Relaxed crystal structures

SrMg2P2 (P-3m1), relaxed in LAK:
{"group": "P-3m1", "cell": {"a": 4.3, "c": 7.279}, "sites": [["Sr", "1a", 0, 0, 0], ["Mg", "2d", "1/3", "2/3", 0.6274], ["P", "2d", "1/3", "2/3", 0.2679]]}

LiSrP (Pnma), relaxed in LAK:
{"group": "Pnma", "cell": {"a": 7.492, "b": 4.405, "c": 7.969}, "sites": [["Sr", "4c", 0.0067, 0.25, 0.7042], ["Li", "4c", 0.1514, 0.25, 0.0664], ["P", "4c", 0.2773, 0.25, 0.407]]}

Sr2CaP2 (P3m1), relaxed in LAK:
{"group": "P3m1", "cell": {"a": 4.829, "c": 7.621}, "sites": [["Sr", "1a", 0, 0, 0], ["Ca", "1b", "1/3", "2/3", 0.6563], ["Sr", "1c", "2/3", "1/3", 0.3526], ["P", "1b", "1/3", "2/3", 0.2376], ["P", "1c", "2/3", "1/3", 0.7608]]}

Sr3P2 (P-3m1), relaxed in LAK:
{"group": "P-3m1", "cell": {"a": 4.978, "c": 7.543}, "sites": [["Sr", "1a", 0, 0, 0], ["Sr", "2d", "1/3", "2/3", 0.3404], ["P", "2d", "1/3", "2/3", 0.7688]]}

Sr3Ca3P4 (R32), relaxed in LAK:
{"group": "R32", "cell": {"a": 7.533, "c": 19.634}, "sites": [["Ca", "9d", 0.2896, 0, 0], ["Sr", "9e", 0.7063, 0, 0.5], ["P", "6c", 0, 0, 0.1001], ["P", "6c", 0, 0, 0.3877]]}

Sr3Ca3P4 (P3m1), relaxed in LAK:
{"group": "P3m1", "cell": {"a": 4.761, "c": 15.205}, "sites": [["Sr", "1a", 0, 0, 0], ["Sr", "1a", 0, 0, 0.51], ["Sr", "1c", "2/3", "1/3", 0.1818], ["Ca", "1b", "1/3", "2/3", 0.3345], ["Ca", "1c", "2/3", "1/3", 0.6825], ["Ca", "1b", "1/3", "2/3", 0.8266], ["P", "1b", "1/3", "2/3", 0.1206], ["P", "1c", "2/3", "1/3", 0.3881], ["P", "1b", "1/3", "2/3", 0.6301], ["P", "1c", "2/3", "1/3", 0.8778]]}

Sr2CaP2 (P-3m1), relaxed in LAK:
{"group": "P-3m1", "cell": {"a": 4.822, "c": 15.251}, "sites": [["Sr", "2c", 0, 0, 0.2589], ["Sr", "2d", "1/3", "2/3", 0.0785], ["Ca", "2d", "1/3", "2/3", 0.5719], ["P", "2d", "1/3", "2/3", 0.8606], ["P", "2d", "1/3", "2/3", 0.378]]}
